Relaxed crystal structures

CsKCO3 (P63/mmc), relaxed in r2SCAN:
{"group": "P6_3/mmc", "cell": {"a": 6.068, "c": 6.642}, "sites": [["Cs", "2c", "1/3", "2/3", 0.25], ["K", "2a", 0, 0, 0], ["C", "2d", "1/3", "2/3", 0.75], ["O", "6h", 0.7898, 0.5796, 0.25]]}

KB4N4Cl (P3m1), relaxed in r2SCAN:
{"group": "P3m1", "cell": {"a": 5.006, "c": 7.178}, "sites": [["K", "1b", "1/3", "2/3", 0.035], ["Cl", "1c", "2/3", "1/3", 0.9732], ["B", "1c", "2/3", "1/3", 0.4952], ["B", "3d", 0.1661, 0.8339, 0.495], ["N", "1b", "1/3", "2/3", 0.4933], ["N", "3d", 0.8334, 0.1666, 0.4937]]}

K4B5N5F4 (Pc), relaxed in r2SCAN:
{"group": "Pc", "cell": {"a": 10.837, "b": 9.209, "c": 5.034, "beta": 96.12}, "sites": [["B", "2a", 0, 0.503, 0], ["B", "2a", 0.2001, 0.5006, 0.2999], ["B", "2a", 0.4001, 0.4972, 0.1], ["B", "2a", 0.6, 0.4988, 0.4], ["B", "2a", 0.7999, 0.496, 0.1998], ["N", "2a", 0.1337, 0.5012, 0.0337], ["N", "2a", 0.3337, 0.5017, 0.3338], ["N", "2a", 0.5337, 0.4932, 0.1339], ["N", "2a", 0.7336, 0.4965, 0.4339], ["N", "2a", 0.9336, 0.4972, 0.2339], ["K", "2a", 0.0308, 0.1439, 0.1078], ["K", "2a", 0.2802, 0.1464, 0.6071], ["K", "2a", 0.5305, 0.1419, 0.107], ["K", "2a", 0.7809, 0.1452, 0.6081], ["F", "2a", 0.0303, 0.1417, 0.6075], ["F", "2a", 0.2805, 0.1388, 0.1072], ["F", "2a", 0.5307, 0.1428, 0.6069], ["F", "2a", 0.7808, 0.1402, 0.1085]]}

K2LiNbO4 (P21), relaxed in r2SCAN:
{"group": "P2_1", "cell": {"a": 5.759, "b": 7.781, "c": 5.772, "beta": 90.14}, "sites": [["K", "2a", 0.2128, 0, 0.2501], ["K", "2a", 0.2853, 0.2518, 0.758], ["Li", "2a", 0.2457, 0.75, 0.7766], ["Nb", "2a", 0.2574, 0.4995, 0.2722], ["O", "2a", 0.0443, 0.3376, 0.3734], ["O", "2a", 0.1147, 0.6548, 0.0738], ["O", "2a", 0.3838, 0.6034, 0.5325], ["O", "2a", 0.4961, 0.9031, 0.8876]]}

K2BeTiO4 (P21), relaxed in r2SCAN:
{"group": "P2_1", "cell": {"a": 5.427, "b": 7.663, "c": 5.373, "beta": 90.79}, "sites": [["K", "2a", 0.2165, 0, 0.2902], ["K", "2a", 0.2722, 0.2655, 0.8108], ["Be", "2a", 0.2261, 0.7598, 0.7876], ["Ti", "2a", 0.2749, 0.5093, 0.2913], ["O", "2a", 0.0446, 0.3381, 0.309], ["O", "2a", 0.188, 0.6766, 0.0689], ["O", "2a", 0.3139, 0.6035, 0.5981], ["O", "2a", 0.4305, 0.9188, 0.8018]]}

K2LiNbO4 (Pca21), relaxed in r2SCAN:
{"group": "Pca2_1", "cell": {"a": 11.367, "b": 5.671, "c": 16.131}, "sites": [["K", "4a", 0.0075, 0.5194, 0.064], ["K", "4a", 0.9809, -0.002, 0.9471], ["K", "4a", 0.269, 0.5496, 0.1902], ["K", "4a", 0.7296, 0.9535, 0.8254], ["Nb", "4a", 0.0151, 0.0166, 0.197], ["Li", "4a", 0.9876, 0.4818, 0.8157], ["Li", "4a", 0.2675, 0.0279, 0.0735], ["Nb", "4a", 0.7329, 0.4711, 0.9407], ["O", "4a", 0.309, 0.3179, 0.0104], ["O", "4a", 0.6917, 0.1991, 0.9972], ["O", "4a", 0.4213, 0.8835, 0.1096], ["O", "4a", 0.5958, 0.6151, 0.9058], ["O", "4a", 0.9739, 0.1783, 0.2926], ["O", "4a", 0.0125, 0.3022, 0.7129], ["O", "4a", 0.1726, 0.0766, 0.174], ["O", "4a", 0.8252, 0.3985, 0.8494]]}

K2LiNbO4 (C2/m), relaxed in r2SCAN:
{"group": "C2/m", "cell": {"a": 8.381, "b": 7.795, "c": 8.248, "beta": 90.77}, "sites": [["K", "4i", 0.2627, 0, 0.2203], ["K", "4h", 0, 0.2234, 0.5], ["Li", "4g", 0, 0.1757, 0], ["Nb", "4i", 0.6873, 0, 0.2241], ["O", "4i", 0.8507, 0, 0.0764], ["O", "4i", 0.7542, 0, 0.4412], ["O", "8j", 0.5602, 0.192, 0.1946]]}
